Relaxed structures from a DFT study of interstitial B at the (112)[1-10] symmetric tilt grain boundary in θ-CuAl2

They can include metastable forms and reference structures, such as a clean host or a free molecule. Learned potentials proposed many of the starting structures, and made any amorphous part.

A periodic cell (Al92BCu46), relaxed in r2SCAN with the first 26 atoms held:
139
Lattice="8.4873 4.8752 0 0 9.7504 0 0 0 24.1337" pbc="T T T"
Cu 2.206 10.492 0.028
Al 5.259 6.214 0.235
Cu 5.397 8.657 0.212
Al 5.373 11.349 0.301
Al 1.018 3.475 0.866
Al 1.043 8.431 1.056
Cu 7.33 7.245 1.544
Cu 3.241 7.186 1.645
Cu 7.439 12.091 1.563
Cu 3.236 2.311 1.651
Al 3.938 4.649 1.85
Al 6.684 4.675 1.794
Al 3.839 9.618 1.832
Al 6.823 9.653 1.849
Cu 1.075 7.252 22.241
Cu 5.279 7.357 22.188
Al 4.603 9.841 22.171
Cu 5.276 12.266 22.185
Cu 1.073 2.346 22.286
Al 7.438 8.477 22.813
Al 7.352 13.242 23.09
Al 3.236 3.047 23.456
Al 3.141 7.976 23.458
Al 8.261 5.855 23.911
Al 8.46 10.733 23.936
Cu 2.489 5.522 24.067
Al 1.086 1.107 2.405
Al 1.131 5.875 2.392
Al 5.322 7.263 3.092
Al 5.348 12.102 3.075
Cu 7.453 6.009 3.742
Al 2.423 3.501 3.822
Cu 3.224 5.972 3.816
Al 2.44 8.374 3.822
Al 8.252 8.394 3.775
Cu 3.221 10.862 3.837
Cu 7.5 10.896 3.801
Al 8.255 13.297 3.763
Al 5.345 4.702 4.455
Al 5.357 9.581 4.462
Al 1.095 1.156 5.212
Al 1.121 6.032 5.232
Cu 7.465 4.782 5.831
Al 3.998 2.311 5.906
Cu 3.231 4.737 5.905
Al 4 7.177 5.891
Al 6.71 7.216 5.86
Cu 3.235 9.623 5.899
Cu 7.477 9.645 5.861
Al 6.698 12.1 5.855
Al 1.105 3.488 6.516
Al 1.095 8.386 6.515
Al 5.349 4.812 7.291
Al 5.363 9.675 7.289
Al 8.279 6.05 7.901
Al 8.245 10.932 7.906
Cu 7.478 13.322 7.928
Cu 3.239 3.495 8.015
Al 2.455 5.943 7.976
Cu 3.212 8.386 7.969
Cu 7.477 8.415 7.957
Al 2.466 10.84 7.984
Al 5.369 7.154 8.612
Al 5.359 12.008 8.619
Al 1.109 3.535 9.281
Al 1.082 8.626 9.306
Al 6.736 4.949 9.82
Al 6.76 9.77 9.863
Al 4.004 9.522 10.009
Al 3.974 4.626 10.092
Cu 3.225 7.12 10.05
Cu 3.227 2.197 10.159
Cu 7.363 12.208 10.176
Cu 7.459 7.316 10.269
Al 1.005 6.097 10.469
Al 1.129 1.189 10.947
Al 5.271 6.68 11.394
Al 5.294 11.427 11.473
Al 0.343 3.93 11.831
Al 0.044 8.694 11.844
B 3.213 10.483 11.877
Cu 6.029 4.138 11.958
Cu 2.92 5.765 12.074
Cu 6.372 8.994 12.124
Al 3.109 8.264 12.256
Al 3.133 3.116 12.462
Al 7.489 6.34 12.921
Al 7.49 11.177 13.072
Cu 1.127 7.511 13.653
Cu 5.218 7.551 13.711
Al 1.725 10.098 13.675
Cu 1.033 2.68 13.781
Al 4.579 5.124 13.849
Al 4.578 10.06 13.76
Cu 5.305 12.431 13.781
Al 1.766 5.095 14.02
Al 7.375 13.727 14.444
Al 7.385 8.779 14.497
Al 3.162 2.606 15.199
Al 3.153 7.479 15.166
Al 0.22 1.399 15.83
Cu 1.021 8.724 15.79
Cu 0.994 3.812 15.92
Cu 5.268 3.867 15.899
Al 0.222 6.322 15.863
Al 6.024 6.324 15.863
Cu 5.248 8.736 15.861
Al 6.038 11.187 15.859
Al 3.129 9.995 16.485
Al 3.14 5.141 16.553
Al 7.353 8.616 17.308
Al 7.391 13.49 17.278
Cu 1.008 5.006 17.948
Al 1.776 7.443 17.929
Cu 1.016 9.871 17.9
Al 1.786 2.546 17.951
Al 4.494 2.586 17.958
Cu 5.26 5.023 17.971
Al 4.488 7.46 17.956
Cu 5.246 9.906 17.954
Al 7.386 6.265 18.586
Al 7.375 11.145 18.598
Al 3.127 9.764 19.344
Al 3.136 4.897 19.381
Cu 1.006 1.277 20.013
Al 0.195 3.657 19.995
Al 6.035 3.719 20.05
Cu 1.004 6.164 20.019
Al 0.213 8.548 19.983
Cu 5.258 6.194 20.051
Al 6.02 8.609 20.056
Cu 5.251 11.05 20.064
Al 3.127 2.536 20.691
Al 3.132 7.435 20.687
Al 7.386 5.941 21.374
Al 7.391 10.929 21.4
Al 1.723 4.76 21.91
Al 1.763 9.667 21.916
Al 4.536 4.936 22.072

A periodic cell (Al92BCu46), relaxed in r2SCAN with the first 26 atoms held:
139
Lattice="8.4873 4.8752 0 0 9.7504 0 0 0 24.1337" pbc="T T T"
Cu 2.206 10.492 0.028
Al 5.259 6.214 0.235
Cu 5.397 8.657 0.212
Al 5.373 11.349 0.301
Al 1.018 3.475 0.866
Al 1.043 8.431 1.056
Cu 7.33 7.245 1.544
Cu 3.241 7.186 1.645
Cu 7.439 12.091 1.563
Cu 3.236 2.311 1.651
Al 3.938 4.649 1.85
Al 6.684 4.675 1.794
Al 3.839 9.618 1.832
Al 6.823 9.653 1.849
Cu 1.075 7.252 22.241
Cu 5.279 7.357 22.188
Al 4.603 9.841 22.171
Cu 5.276 12.266 22.185
Cu 1.073 2.346 22.286
Al 7.438 8.477 22.813
Al 7.352 13.242 23.09
Al 3.236 3.047 23.456
Al 3.141 7.976 23.458
Al 8.261 5.855 23.911
Al 8.46 10.733 23.936
Cu 2.489 5.522 24.067
Al 1.082 1.108 2.403
Al 1.125 5.877 2.39
Al 5.321 7.295 3.084
Al 5.344 12.128 3.071
Cu 7.447 6.039 3.737
Al 2.411 3.537 3.813
Cu 3.224 6.007 3.804
Al 2.435 8.41 3.813
Al 8.242 8.425 3.781
Cu 3.214 10.9 3.818
Cu 7.486 10.928 3.797
Al 8.251 13.329 3.762
Al 5.347 4.737 4.453
Al 5.345 9.613 4.456
Al 1.09 1.231 5.205
Al 1.106 6.09 5.222
Cu 7.47 4.84 5.834
Al 3.983 2.392 5.878
Cu 3.219 4.817 5.885
Al 3.998 7.253 5.874
Al 6.703 7.264 5.857
Cu 3.232 9.698 5.877
Cu 7.455 9.704 5.86
Al 6.688 12.16 5.855
Al 1.088 3.573 6.525
Al 1.103 8.451 6.485
Al 5.339 4.928 7.274
Al 5.34 9.778 7.297
Al 8.26 6.113 7.928
Cu 3.238 8.48 7.945
Cu 7.457 8.491 7.943
Al 2.436 10.974 7.92
Al 8.253 10.999 7.905
Cu 7.446 13.392 7.929
Cu 3.209 3.649 7.975
Al 2.421 6.096 7.958
Al 5.325 7.247 8.647
Al 5.334 12.126 8.61
Al 1.042 8.536 9.206
Al 1.064 3.617 9.325
Al 6.649 4.943 9.83
Al 6.751 9.856 9.83
Al 3.939 9.759 9.983
Cu 3.225 2.426 10.09
Al 3.825 4.845 10.06
Cu 3.135 7.298 10.134
Cu 7.416 7.307 10.175
Cu 7.388 12.256 10.205
Al 0.999 6.027 10.674
B 2.035 9.317 10.94
Al 1.161 1.523 11.19
Al 5.327 6.621 11.42
Al 5.259 11.616 11.39
Al 0.256 8.64 11.868
Al 8.381 8.761 11.909
Cu 5.826 9.113 11.917
Cu 6.356 4.129 12.119
Cu 3.036 5.924 12.256
Al 3.13 3.308 12.369
Al 3.254 8.362 12.42
Al 7.468 11.143 12.959
Al 7.454 6.177 13.16
Cu 1.057 2.523 13.629
Cu 1.158 7.354 13.726
Cu 5.291 7.46 13.736
Cu 5.266 12.341 13.728
Al 1.615 4.959 13.913
Al 4.661 5.034 13.891
Al 1.84 9.952 13.94
Al 4.559 10.011 13.947
Al 7.377 8.747 14.507
Al 7.429 13.512 14.502
Al 3.158 2.505 15.161
Al 3.185 7.333 15.218
Al 0.232 1.293 15.882
Cu 1.018 3.674 15.882
Cu 5.277 3.747 15.908
Al 0.245 6.185 15.894
Al 6.051 6.223 15.914
Cu 1.043 8.582 15.864
Cu 5.268 8.635 15.897
Al 6.076 11.106 15.91
Al 3.144 5.002 16.552
Al 3.148 9.901 16.562
Al 7.382 8.529 17.311
Al 7.394 13.404 17.314
Cu 1.026 4.904 17.948
Cu 1.02 9.778 17.948
Al 1.797 2.462 17.962
Cu 5.263 4.934 17.984
Al 1.792 7.343 17.967
Al 4.498 7.382 17.978
Cu 5.269 9.823 17.991
Al 4.497 12.255 17.978
Al 7.391 6.185 18.601
Al 7.396 11.057 18.609
Al 3.144 4.848 19.383
Al 3.14 9.726 19.375
Cu 1.009 1.233 20.03
Al 0.204 3.607 20.002
Cu 1.007 6.106 20.027
Al 0.222 8.491 20.019
Al 6.046 3.682 20.06
Cu 5.266 6.149 20.058
Al 6.032 8.565 20.074
Cu 5.266 11.014 20.077
Al 3.131 2.497 20.698
Al 3.134 7.386 20.69
Al 7.385 5.936 21.386
Al 7.396 10.926 21.409
Al 1.728 4.744 21.917
Al 1.756 9.656 21.933
Al 4.545 4.927 22.081

A periodic cell (Al92BCu46), relaxed in r2SCAN with the first 26 atoms held:
139
Lattice="8.4873 4.8752 0 0 9.7504 0 0 0 24.1337" pbc="T T T"
Cu 2.206 10.492 0.028
Al 5.259 6.214 0.235
Cu 5.397 8.657 0.212
Al 5.373 11.349 0.301
Al 1.018 3.475 0.866
Al 1.043 8.431 1.056
Cu 7.33 7.245 1.544
Cu 3.241 7.186 1.645
Cu 7.439 12.091 1.563
Cu 3.236 2.311 1.651
Al 3.938 4.649 1.85
Al 6.684 4.675 1.794
Al 3.839 9.618 1.832
Al 6.823 9.653 1.849
Cu 1.075 7.252 22.241
Cu 5.279 7.357 22.188
Al 4.603 9.841 22.171
Cu 5.276 12.266 22.185
Cu 1.073 2.346 22.286
Al 7.438 8.477 22.813
Al 7.352 13.242 23.09
Al 3.236 3.047 23.456
Al 3.141 7.976 23.458
Al 8.261 5.855 23.911
Al 8.46 10.733 23.936
Cu 2.489 5.522 24.067
Al 1.087 1.107 2.401
Al 1.13 5.877 2.389
Al 5.322 7.291 3.083
Al 5.345 12.12 3.072
Cu 7.452 6.035 3.735
Al 2.419 3.526 3.812
Cu 3.229 5.999 3.809
Al 2.44 8.399 3.82
Al 8.252 8.422 3.777
Cu 3.219 10.887 3.827
Cu 7.493 10.923 3.793
Al 8.257 13.321 3.759
Al 5.349 4.728 4.448
Al 5.353 9.606 4.458
Al 1.096 1.209 5.207
Al 1.116 6.079 5.212
Cu 7.471 4.832 5.828
Al 3.997 2.364 5.88
Cu 3.228 4.793 5.89
Al 4.002 7.239 5.882
Al 6.71 7.266 5.853
Cu 3.233 9.678 5.891
Cu 7.468 9.699 5.857
Al 6.693 12.149 5.852
Al 1.091 3.545 6.504
Al 1.106 8.425 6.495
Al 5.351 4.897 7.274
Al 5.353 9.755 7.291
Al 8.261 6.114 7.925
Cu 7.469 8.48 7.944
Al 8.279 11.001 7.881
Cu 7.477 13.389 7.92
Cu 3.221 3.593 7.97
Al 2.472 6.055 7.956
Cu 3.239 8.464 7.972
Al 2.453 10.931 7.956
Al 5.361 7.216 8.632
Al 5.356 12.11 8.588
Al 1.108 8.725 9.249
Al 1.085 3.616 9.269
Al 6.688 4.966 9.83
Al 6.75 9.877 9.804
Al 3.892 4.762 10.042
Al 3.938 9.677 10.015
Cu 3.218 2.341 10.087
Cu 3.219 7.264 10.113
Cu 7.415 12.291 10.178
Cu 7.401 7.364 10.259
Al 1.048 6.118 10.455
Al 1.175 1.367 10.948
Al 5.281 6.611 11.425
Al 5.216 11.59 11.362
Al 0.162 3.98 11.816
Al 0.361 8.75 11.78
Cu 5.997 9.14 11.967
Cu 6.374 4.055 12.087
Cu 2.938 5.848 12.139
Al 3.078 3.245 12.353
Al 3.304 8.308 12.354
Al 7.571 11.3 12.6
Al 7.549 6.161 12.749
Cu 1.019 2.516 13.636
Cu 1.234 7.37 13.605
Cu 5.226 12.329 13.688
Al 4.657 5.056 13.807
Cu 5.509 7.475 13.786
Al 1.849 9.921 13.826
Al 4.548 9.995 13.906
Al 1.77 4.983 14.015
Al 7.28 9.305 14.378
Al 7.436 13.42 14.403
B 7.545 7.203 14.73
Al 3.128 2.525 15.14
Al 3.233 7.348 15.162
Cu 0.833 3.662 15.826
Cu 1.04 8.57 15.791
Al 0.366 1.182 15.92
Cu 5.272 3.782 15.851
Al 0.239 6.229 15.884
Cu 5.233 8.677 15.922
Al 6.015 11.155 15.94
Al 6.018 6.209 15.959
Al 3.12 5.009 16.546
Al 3.125 9.917 16.551
Al 7.385 13.407 17.272
Al 7.325 8.53 17.387
Al 1.761 2.476 17.944
Cu 0.998 4.903 17.915
Al 1.792 7.337 17.936
Cu 1.015 9.748 17.948
Cu 5.261 4.931 17.973
Al 4.487 7.398 17.986
Cu 5.245 9.858 17.997
Al 4.448 12.284 17.971
Al 7.386 6.192 18.626
Al 7.381 11.08 18.62
Al 3.128 4.847 19.372
Al 3.129 9.731 19.38
Cu 1.002 1.235 20.027
Al 0.201 3.614 20.004
Cu 1.001 6.107 20.014
Al 0.218 8.49 20.015
Al 6.034 3.686 20.053
Cu 5.254 6.151 20.055
Al 6.016 8.576 20.08
Cu 5.251 11.031 20.081
Al 3.122 2.507 20.701
Al 3.129 7.387 20.689
Al 7.378 5.92 21.389
Al 7.392 10.93 21.408
Al 1.728 4.748 21.913
Al 1.754 9.655 21.929
Al 4.544 4.929 22.082

A periodic cell (Al92BCu46), relaxed in r2SCAN with the first 26 atoms held:
139
Lattice="8.4873 4.8752 0 0 9.7504 0 0 0 24.1337" pbc="T T T"
Cu 2.206 10.492 0.028
Al 5.259 6.214 0.235
Cu 5.397 8.657 0.212
Al 5.373 11.349 0.301
Al 1.018 3.475 0.866
Al 1.043 8.431 1.056
Cu 7.33 7.245 1.544
Cu 3.241 7.186 1.645
Cu 7.439 12.091 1.563
Cu 3.236 2.311 1.651
Al 3.938 4.649 1.85
Al 6.684 4.675 1.794
Al 3.839 9.618 1.832
Al 6.823 9.653 1.849
Cu 1.075 7.252 22.241
Cu 5.279 7.357 22.188
Al 4.603 9.841 22.171
Cu 5.276 12.266 22.185
Cu 1.073 2.346 22.286
Al 7.438 8.477 22.813
Al 7.352 13.242 23.09
Al 3.236 3.047 23.456
Al 3.141 7.976 23.458
Al 8.261 5.855 23.911
Al 8.46 10.733 23.936
Cu 2.489 5.522 24.067
Al 1.078 1.105 2.4
Al 1.125 5.882 2.387
Al 5.323 7.302 3.078
Al 5.344 12.127 3.074
Cu 7.446 6.041 3.742
Al 2.415 3.542 3.802
Cu 3.226 6.017 3.793
Al 2.424 8.409 3.813
Al 8.246 8.429 3.779
Cu 3.209 10.898 3.821
Cu 7.487 10.929 3.793
Al 8.245 13.326 3.764
Al 5.347 4.738 4.443
Al 5.349 9.619 4.457
Al 1.082 1.221 5.209
Al 1.111 6.103 5.205
Cu 7.461 4.837 5.843
Al 6.695 7.281 5.849
Al 4.001 2.385 5.859
Cu 3.231 4.825 5.862
Al 3.993 7.273 5.869
Cu 3.219 9.705 5.879
Cu 7.467 9.716 5.861
Al 6.689 12.155 5.856
Al 1.093 3.573 6.478
Al 1.094 8.446 6.5
Al 5.347 4.909 7.276
Al 5.336 9.819 7.294
Cu 3.225 3.601 7.915
Al 2.458 6.119 7.907
Al 8.225 6.115 7.925
Cu 7.432 8.515 7.942
Al 8.26 10.998 7.916
Cu 7.455 13.368 7.941
Cu 3.236 8.536 7.963
Al 2.418 10.978 7.959
Al 5.336 7.237 8.619
Al 5.324 12.146 8.648
Al 1.052 3.647 9.194
Al 1.083 8.605 9.248
Al 3.915 4.873 9.913
Al 6.721 4.944 9.865
Al 6.693 9.858 9.854
Cu 3.229 7.336 10.097
Al 3.834 9.751 10.052
Cu 3.143 2.44 10.155
Cu 7.362 7.375 10.197
Cu 7.404 12.238 10.238
Al 1.057 6.136 10.521
Al 1.02 1.216 10.638
B 2.051 4.251 11.02
Al 5.314 6.604 11.439
Al 5.239 11.552 11.412
Al 0.285 8.714 11.845
Al 0.149 3.716 11.926
Cu 6.32 4.093 12.118
Cu 2.983 5.821 12.148
Cu 6.136 9.048 12.069
Al 3.231 8.3 12.36
Al 3.049 3.048 12.545
Al 7.53 11.131 12.864
Al 7.507 6.175 13.087
Cu 1.173 7.33 13.657
Cu 5.258 12.291 13.736
Cu 5.31 7.439 13.763
Cu 1.025 2.498 13.857
Al 4.634 5.015 13.869
Al 1.811 9.929 13.89
Al 4.569 9.94 13.916
Al 1.806 4.964 14.083
Al 7.401 8.76 14.496
Al 7.421 13.476 14.479
Al 3.194 7.331 15.204
Al 3.151 2.469 15.261
Cu 1.043 8.551 15.84
Al 0.214 1.257 15.906
Cu 5.272 3.723 15.898
Al 0.23 6.181 15.908
Al 6.035 6.197 15.899
Cu 5.286 8.62 15.915
Al 6.061 11.079 15.909
Cu 0.988 3.682 15.972
Al 3.152 5.003 16.579
Al 3.144 9.85 16.561
Al 7.368 8.524 17.349
Al 7.391 13.392 17.293
Cu 1.018 9.76 17.941
Al 1.799 2.447 17.999
Cu 1.024 4.906 17.99
Cu 5.263 4.922 17.981
Al 1.788 7.339 17.965
Al 4.501 7.369 17.978
Cu 5.262 9.815 17.998
Al 4.494 12.243 17.983
Al 7.39 6.163 18.603
Al 7.39 11.058 18.617
Al 3.147 4.844 19.399
Al 3.136 9.72 19.376
Cu 1.001 1.217 20.034
Al 0.207 3.598 20.027
Cu 1.008 6.112 20.04
Al 0.213 8.488 20.016
Al 6.039 3.675 20.062
Cu 5.265 6.143 20.058
Al 6.038 8.561 20.076
Cu 5.265 11.007 20.08
Al 3.127 2.489 20.699
Al 3.136 7.383 20.695
Al 7.379 5.933 21.39
Al 7.394 10.926 21.414
Al 1.728 4.745 21.926
Al 1.757 9.651 21.933
Al 4.544 4.926 22.084

A periodic cell (Al92BCu46), relaxed in r2SCAN with the first 26 atoms held:
139
Lattice="8.4873 4.8752 0 0 9.7504 0 0 0 24.1337" pbc="T T T"
Cu 2.206 10.492 0.028
Al 5.259 6.214 0.235
Cu 5.397 8.657 0.212
Al 5.373 11.349 0.301
Al 1.018 3.475 0.866
Al 1.043 8.431 1.056
Cu 7.33 7.245 1.544
Cu 3.241 7.186 1.645
Cu 7.439 12.091 1.563
Cu 3.236 2.311 1.651
Al 3.938 4.649 1.85
Al 6.684 4.675 1.794
Al 3.839 9.618 1.832
Al 6.823 9.653 1.849
Cu 1.075 7.252 22.241
Cu 5.279 7.357 22.188
Al 4.603 9.841 22.171
Cu 5.276 12.266 22.185
Cu 1.073 2.346 22.286
Al 7.438 8.477 22.813
Al 7.352 13.242 23.09
Al 3.236 3.047 23.456
Al 3.141 7.976 23.458
Al 8.261 5.855 23.911
Al 8.46 10.733 23.936
Cu 2.489 5.522 24.067
Al 1.084 1.105 2.404
Al 1.128 5.878 2.389
Al 5.323 7.27 3.089
Al 5.345 12.104 3.078
Cu 7.453 6.012 3.739
Al 2.416 3.504 3.814
Cu 3.225 5.979 3.814
Al 2.438 8.379 3.818
Al 8.246 8.399 3.776
Cu 3.213 10.864 3.83
Cu 7.492 10.901 3.796
Al 8.255 13.298 3.76
Al 5.351 4.708 4.453
Al 5.348 9.587 4.46
Al 1.093 1.161 5.213
Al 1.112 6.04 5.217
Cu 7.47 4.782 5.832
Al 6.705 7.218 5.849
Al 3.996 2.316 5.885
Cu 3.224 4.749 5.891
Al 3.996 7.191 5.889
Cu 3.231 9.63 5.896
Cu 7.465 9.658 5.855
Al 6.698 12.104 5.859
Al 1.092 3.505 6.505
Al 1.103 8.383 6.508
Al 5.353 4.807 7.271
Al 5.35 9.7 7.291
Al 8.263 6.046 7.909
Cu 7.471 8.431 7.925
Al 8.281 10.936 7.901
Cu 7.487 13.309 7.933
Cu 3.214 3.517 7.964
Al 2.463 5.98 7.977
Cu 3.229 8.389 7.975
Al 2.443 10.854 7.962
Al 5.344 7.136 8.596
Al 5.365 12.044 8.61
Al 1.084 3.542 9.293
Al 1.107 8.612 9.289
Al 6.723 4.87 9.826
Al 6.764 9.796 9.828
Al 3.92 4.658 10.018
Al 3.958 9.575 10.016
Cu 3.218 2.216 10.07
Cu 3.198 7.186 10.129
Cu 7.394 7.264 10.134
Cu 7.436 12.198 10.237
Al 1.039 5.984 10.566
Al 1.114 1.33 11.031
Al 5.357 6.543 11.383
Al 5.255 11.498 11.372
Al 0.344 8.673 11.849
Al 8.428 8.688 11.823
Cu 5.895 9.005 11.961
Cu 6.405 4.031 12.101
Cu 3.08 5.66 12.081
Al 3.079 3.115 12.299
Al 3.221 8.188 12.406
Al 7.529 11.157 12.864
Al 7.415 6.153 13.16
Cu 1.016 2.51 13.611
Al 1.447 4.956 13.742
Cu 5.255 12.275 13.694
Al 4.785 4.939 13.774
Cu 1.201 7.422 13.786
Cu 5.197 7.419 13.802
Al 1.827 9.962 13.886
Al 4.544 9.964 13.908
B 3.141 6.352 14.052
Al 7.334 8.748 14.446
Al 7.405 13.469 14.501
Al 3.131 2.569 15.091
Al 3.163 7.76 15.54
Cu 1.008 3.773 15.819
Al 0.253 1.383 15.858
Cu 5.242 3.782 15.874
Al 0.182 6.255 15.873
Al 6.099 6.262 15.9
Cu 0.964 8.713 15.892
Cu 5.327 8.731 15.934
Al 6.039 11.156 15.899
Al 3.129 5.133 16.299
Al 3.14 10.158 16.616
Al 7.411 8.602 17.296
Al 7.352 13.482 17.314
Cu 1.059 4.991 17.885
Cu 5.216 5.008 17.925
Al 1.774 2.558 17.955
Al 1.762 7.433 17.964
Al 4.51 7.455 17.988
Cu 1.001 9.868 17.965
Cu 5.271 9.888 18.015
Al 4.489 12.323 17.986
Al 7.37 6.258 18.599
Al 7.397 11.123 18.599
Al 3.133 4.866 19.339
Al 3.131 9.769 19.39
Cu 1.002 1.288 20.035
Al 0.203 3.667 19.978
Al 6.033 3.723 20.047
Cu 1.015 6.146 20
Cu 5.248 6.179 20.035
Al 0.206 8.539 20.022
Al 6.039 8.599 20.084
Cu 5.262 11.055 20.083
Al 3.13 2.542 20.706
Al 3.131 7.415 20.688
Al 7.37 5.942 21.379
Al 7.406 10.923 21.399
Al 1.728 4.76 21.905
Al 1.759 9.666 21.927
Al 4.531 4.936 22.068

A periodic cell (Al92BCu46), relaxed in r2SCAN with the first 26 atoms held:
139
Lattice="8.4873 4.8752 0 0 9.7504 0 0 0 24.1337" pbc="T T T"
Cu 2.206 10.492 0.028
Al 5.259 6.214 0.235
Cu 5.397 8.657 0.212
Al 5.373 11.349 0.301
Al 1.018 3.475 0.866
Al 1.043 8.431 1.056
Cu 7.33 7.245 1.544
Cu 3.241 7.186 1.645
Cu 7.439 12.091 1.563
Cu 3.236 2.311 1.651
Al 3.938 4.649 1.85
Al 6.684 4.675 1.794
Al 3.839 9.618 1.832
Al 6.823 9.653 1.849
Cu 1.075 7.252 22.241
Cu 5.279 7.357 22.188
Al 4.603 9.841 22.171
Cu 5.276 12.266 22.185
Cu 1.073 2.346 22.286
Al 7.438 8.477 22.813
Al 7.352 13.242 23.09
Al 3.236 3.047 23.456
Al 3.141 7.976 23.458
Al 8.261 5.855 23.911
Al 8.46 10.733 23.936
Cu 2.489 5.522 24.067
Al 1.075 1.106 2.401
Al 1.121 5.878 2.387
Al 5.313 7.285 3.082
Al 5.336 12.119 3.073
Cu 7.439 6.03 3.736
Al 2.403 3.528 3.808
Cu 3.21 5.995 3.807
Al 2.42 8.396 3.812
Al 8.237 8.416 3.776
Cu 3.198 10.889 3.827
Cu 7.473 10.921 3.792
Al 8.239 13.316 3.763
Al 5.323 4.728 4.448
Al 5.319 9.605 4.45
Al 1.065 1.199 5.21
Al 1.09 6.077 5.206
Cu 7.435 4.824 5.831
Al 6.669 7.253 5.831
Cu 7.431 9.698 5.846
Al 6.658 12.146 5.843
Al 3.957 2.355 5.895
Cu 3.192 4.785 5.889
Al 3.959 7.23 5.886
Cu 3.191 9.668 5.886
Al 1.056 3.546 6.499
Al 1.06 8.417 6.497
Al 5.305 4.877 7.263
Al 5.296 9.753 7.279
Al 8.206 6.094 7.922
Cu 7.418 8.479 7.899
Al 8.239 10.993 7.887
Cu 7.422 13.363 7.921
Cu 3.165 3.59 7.979
Al 2.417 6.044 7.965
Cu 3.178 8.453 7.971
Al 2.392 10.918 7.957
Al 5.279 7.197 8.6
Al 5.288 12.104 8.595
Al 1.016 3.619 9.277
Al 1.047 8.66 9.259
Al 6.631 4.924 9.825
Al 6.657 9.862 9.769
Al 3.884 9.659 9.998
Cu 3.119 2.327 10.092
Al 3.771 4.763 10.087
Cu 3.135 7.242 10.121
Cu 7.314 7.324 10.102
Cu 7.364 12.261 10.184
Al 0.998 6.041 10.568
Al 1.04 1.376 11.001
Al 5.284 6.55 11.425
Al 5.095 11.6 11.36
Al 8.429 8.678 11.789
Al 0.26 8.758 11.799
Cu 5.836 9.045 11.86
Cu 6.325 4.071 12.112
Cu 2.929 5.904 12.255
Al 3.185 8.346 12.329
Al 2.963 3.296 12.355
Al 7.395 11.113 12.44
Al 7.394 6.118 13.211
Cu 0.95 2.553 13.658
Cu 1.121 7.4 13.662
Cu 5.261 7.463 13.709
Cu 5.135 12.325 13.676
Al 4.605 5.014 13.841
Al 1.771 9.962 13.863
Al 4.505 9.969 13.89
Al 1.497 5.006 13.97
Al 7.341 8.84 14.381
B 7.93 10.996 14.431
Al 7.411 13.316 14.469
Al 3.104 2.511 15.128
Al 3.183 7.373 15.178
Al 6.148 11.107 15.827
Al 0.214 1.303 15.876
Cu 1.016 3.66 15.928
Cu 5.269 3.724 15.866
Al 6.019 6.211 15.866
Cu 1.09 8.668 15.869
Cu 5.301 8.66 15.862
Al 0.44 6.323 16.206
Al 3.145 5.014 16.524
Al 3.171 9.933 16.548
Al 7.394 8.515 17.297
Al 7.405 13.461 17.29
Al 4.57 7.4 17.947
Al 1.816 2.467 17.987
Cu 1.06 4.886 18.008
Cu 5.265 4.935 17.956
Cu 1.039 9.816 17.963
Cu 5.307 9.853 17.954
Al 4.511 12.256 17.956
Al 1.923 7.443 18.064
Al 7.395 6.195 18.605
Al 7.412 11.092 18.618
Al 3.169 4.854 19.39
Al 3.174 9.758 19.379
Cu 1.017 1.244 20.046
Al 0.209 3.615 20.024
Al 6.039 3.689 20.048
Cu 1.028 6.132 20.037
Cu 5.275 6.157 20.046
Al 0.224 8.512 20.021
Al 6.041 8.576 20.064
Cu 5.292 11.02 20.065
Al 3.146 2.506 20.7
Al 3.156 7.406 20.705
Al 7.383 5.934 21.385
Al 7.407 10.917 21.41
Al 1.737 4.75 21.919
Al 1.764 9.659 21.934
Al 4.544 4.93 22.076
